Relaxed structures: I-42d AgAlS2(101) on Fd-3m Ge(110)

2 cells of AgAlS2(101) on 3 of Ge(110), with [010] along [001]; the film is strained by +2.1% and −0.9% in the plane and −0.4% along its normal. The learned potential PET-MAD placed the film on the substrate, for up to three pairs of terminations. DFT then relaxed up to 6 Å on each side of the interface, with the rest of the substrate held and the rest of the film rigid, and the same atoms of each slab alone.

The strained slab of I-42d AgAlS2(101) alone (16 Ag, 16 Al and 32 S atoms), relaxed in r2SCAN+rVV10:
64
Lattice="0 5.658 0 -12.0024 0 0 0 0 32" pbc="T T F"
S -4.208 2.145 6.694
S -10.21 4.974 6.694
Ag -2.8 0.314 7.114
Ag -8.802 3.143 7.114
Ag -5.543 0.436 7.927
Ag -11.544 3.265 7.928
S -7.844 1.447 8.45
S -1.842 4.276 8.45
Al -9.684 0.088 8.698
Al -3.683 2.917 8.698
S -11.494 1.285 9.421
S -5.492 4.114 9.421
Al -1.35 0.154 10.052
Al -7.351 2.983 10.052
S -3.058 1.573 10.442
S -9.059 4.402 10.441
Ag -5.011 0.157 11.264
Ag -11.012 2.987 11.264
S -6.864 1.804 11.907
S -0.863 4.633 11.907
Ag -8.734 0.184 12.535
Ag -2.732 3.013 12.535
S -10.717 1.56 13.371
S -4.716 4.389 13.371
Al -0.443 0.161 13.777
Al -6.444 2.99 13.777
S -2.291 1.312 14.391
S -8.292 4.141 14.391
Al -4.136 0.161 15.012
Al -10.137 2.99 15.012
S -5.859 1.565 15.422
S -11.86 4.394 15.422
Ag -7.83 0.173 16.251
Ag -1.829 3.002 16.251
S -9.693 1.804 16.877
S -3.691 4.633 16.877
Ag -11.563 0.184 17.505
Ag -5.561 3.013 17.505
S -1.544 1.56 18.341
S -7.545 4.389 18.341
Al -3.272 0.161 18.747
Al -9.273 2.99 18.747
S -5.12 1.312 19.361
S -11.121 4.141 19.361
Al -6.965 0.161 19.982
Al -0.964 2.99 19.982
S -8.688 1.565 20.391
S -2.687 4.394 20.391
Ag -10.662 0.188 21.257
Ag -4.66 3.017 21.257
S -0.517 1.824 21.853
S -6.518 4.652 21.853
Ag -2.212 0.019 22.541
Ag -8.214 2.848 22.541
S -4.227 1.46 23.225
S -10.228 4.289 23.225
Al -6.047 0.136 23.771
Al -0.046 2.965 23.771
Al -9.8 0.52 24.289
Al -3.799 3.349 24.289
S -7.779 1.353 24.535
S -1.777 4.182 24.535
S -11.415 1.518 25.316
S -5.414 4.346 25.316

The interface (16 Ag, 16 Al, 66 Ge, 6 H and 32 S atoms), relaxed in r2SCAN+rVV10:
136
Lattice="0 5.658 0 -12.0024 0 0 0 0 56" pbc="T T F"
H -11.991 1.942 7.127
H -7.991 1.942 7.127
H -3.99 1.942 7.127
H -10.001 5.136 7.123
H -6 5.136 7.123
H -1.999 5.136 7.123
Ge -11.999 2.852 8.368
Ge -7.998 2.852 8.368
Ge -3.997 2.852 8.368
Ge -9.998 4.229 8.368
Ge -5.997 4.229 8.368
Ge -1.997 4.229 8.368
Ge -9.998 0.001 10.34
Ge -5.998 0.001 10.34
Ge -1.997 0.001 10.34
Ge -11.998 1.418 10.339
Ge -7.998 1.418 10.339
Ge -3.997 1.418 10.339
Ge -12.001 2.829 12.342
Ge -8 2.829 12.342
Ge -3.999 2.829 12.342
Ge -9.999 4.246 12.342
Ge -5.999 4.246 12.342
Ge -1.998 4.246 12.342
Ge -10.002 0 14.343
Ge -6.001 0 14.343
Ge -2 0 14.343
Ge -8.002 1.415 14.343
Ge -4.001 1.415 14.343
Ge 0 1.415 14.343
Ge -8.002 2.829 16.343
Ge -4.001 2.829 16.343
Ge 0 2.829 16.343
Ge -10.002 4.244 16.343
Ge -6.001 4.244 16.343
Ge -2 4.244 16.343
Ge -10.002 0 18.344
Ge -6.001 0 18.344
Ge -2 0 18.344
Ge -8.002 1.415 18.344
Ge -4.001 1.415 18.344
Ge 0 1.415 18.344
Ge -8.002 2.829 20.344
Ge -4.001 2.829 20.344
Ge 0 2.829 20.344
Ge -10.002 4.244 20.344
Ge -6.001 4.244 20.344
Ge -2 4.244 20.344
Ge -10.002 0 22.345
Ge -6.001 0 22.345
Ge -2 0 22.345
Ge -8.002 1.415 22.345
Ge -4.001 1.415 22.345
Ge 0 1.415 22.345
Ge -7.982 2.836 24.307
Ge -9.984 4.241 24.347
Ge -4.014 2.827 24.351
Ge -0.003 2.832 24.362
Ge -2.018 4.238 24.384
Ge -5.998 4.261 24.352
Ge -9.91 0.057 26.311
Ge -11.998 1.318 26.297
Ge -7.957 1.535 26.344
Ge -2.048 0.011 26.441
Ge -4.059 1.415 26.361
Ge -6.057 5.639 26.378
Ge -9.843 4.025 28.058
Ge -11.878 2.652 28.299
Ge -4.169 2.958 28.298
Ge -1.934 3.995 28.276
Ge -6.209 4.358 28.475
Ge -7.963 2.557 28.584
S -3.967 1.513 30.155
S -10.365 4.869 30.247
Al -5.84 0.114 30.518
Al -11.709 3.065 30.706
S -1.702 4.247 30.935
S -7.441 1.348 31.494
Al -3.458 3.047 31.792
Al -9.363 0.364 31.921
S -5.08 4.505 32.25
S -11.129 1.746 32.411
Ag -1.126 0.195 32.861
Ag -7.061 3.237 33.146
S -2.916 1.907 33.656
S -9.023 4.715 33.733
Ag -4.82 0.321 34.342
Ag -10.898 3.221 34.494
S -0.901 4.575 35.108
S -6.812 1.663 35.172
Al -8.539 0.262 35.569
Al -2.538 3.091 35.569
S -10.387 1.413 36.183
S -4.386 4.242 36.183
Al -0.23 0.262 36.804
Al -6.231 3.091 36.804
S -1.953 1.666 37.213
S -7.955 4.495 37.213
Ag -3.924 0.273 38.043
Ag -9.925 3.102 38.043
S -5.787 1.905 38.668
S -11.788 4.734 38.668
Ag -7.657 0.285 39.297
Ag -1.656 3.114 39.297
S -9.641 1.661 40.132
S -3.639 4.489 40.132
Al -11.368 0.262 40.539
Al -5.367 3.091 40.539
S -1.214 1.413 41.152
S -7.215 4.242 41.152
Al -3.059 0.262 41.773
Al -9.06 3.091 41.773
S -4.782 1.666 42.183
S -10.784 4.495 42.183
Ag -6.753 0.273 43.013
Ag -0.752 3.102 43.013
S -8.616 1.905 43.638
S -2.615 4.734 43.638
Ag -10.456 0.252 44.284
Ag -4.455 3.081 44.284
S -0.41 1.669 45.099
S -6.411 4.498 45.099
Al -2.124 0.254 45.495
Al -8.126 3.083 45.495
S -3.982 1.388 46.133
S -9.983 4.217 46.133
Al -5.789 0.18 46.852
Al -11.791 3.009 46.852
S -7.636 1.534 47.086
S -1.635 4.363 47.086
Ag -9.947 0.565 47.607
Ag -3.946 3.394 47.607
Ag -0.706 0.439 48.389
Ag -6.707 3.268 48.389
S -11.287 2.241 48.865
S -5.286 5.07 48.865

The strained slab of I-42d AgAlS2(101) alone (16 Ag, 16 Al and 32 S atoms), relaxed in r2SCAN+rVV10:
64
Lattice="0 5.658 0 -12.0024 0 0 0 0 32" pbc="T T F"
S -4.062 1.613 6.677
S -10.063 4.442 6.676
S -7.7 1.438 7.464
S -1.698 4.268 7.464
Al -5.678 0.594 7.677
Al -11.679 3.423 7.677
Al -9.433 0.223 8.233
Al -3.432 3.053 8.233
S -11.252 1.553 8.769
S -5.251 4.382 8.77
Ag -1.285 0.123 9.444
Ag -7.286 2.952 9.443
S -2.97 1.92 10.152
S -8.971 4.749 10.152
Ag -4.825 0.274 10.746
Ag -10.826 3.103 10.745
S -6.804 1.662 11.605
S -0.803 4.491 11.605
Al -8.522 0.259 12.021
Al -2.521 3.087 12.021
S -10.37 1.41 12.635
S -4.369 4.239 12.635
Al -0.213 0.259 13.256
Al -6.214 3.087 13.256
S -1.936 1.663 13.666
S -7.937 4.492 13.666
Ag -3.907 0.27 14.495
Ag -9.908 3.099 14.495
S -5.769 1.901 15.121
S -11.771 4.73 15.121
Ag -7.639 0.281 15.749
Ag -1.638 3.11 15.749
S -9.623 1.657 16.585
S -3.622 4.486 16.585
Al -11.351 0.259 16.991
Al -5.35 3.087 16.991
S -1.196 1.41 17.605
S -7.198 4.239 17.605
Al -3.042 0.259 18.226
Al -9.043 3.087 18.226
S -4.765 1.663 18.636
S -10.766 4.492 18.636
Ag -6.736 0.27 19.465
Ag -0.734 3.099 19.465
S -8.598 1.901 20.091
S -2.597 4.73 20.091
Ag -10.438 0.249 20.736
Ag -4.437 3.078 20.736
S -0.392 1.665 21.552
S -6.394 4.494 21.552
Al -2.107 0.251 21.947
Al -8.108 3.08 21.947
S -3.964 1.385 22.585
S -9.966 4.214 22.585
Al -5.772 0.177 23.305
Al -11.773 3.006 23.305
S -7.618 1.531 23.538
S -1.617 4.36 23.538
Ag -9.93 0.562 24.06
Ag -3.929 3.391 24.06
Ag -0.689 0.435 24.842
Ag -6.69 3.264 24.842
S -11.269 2.237 25.318
S -5.268 5.066 25.318
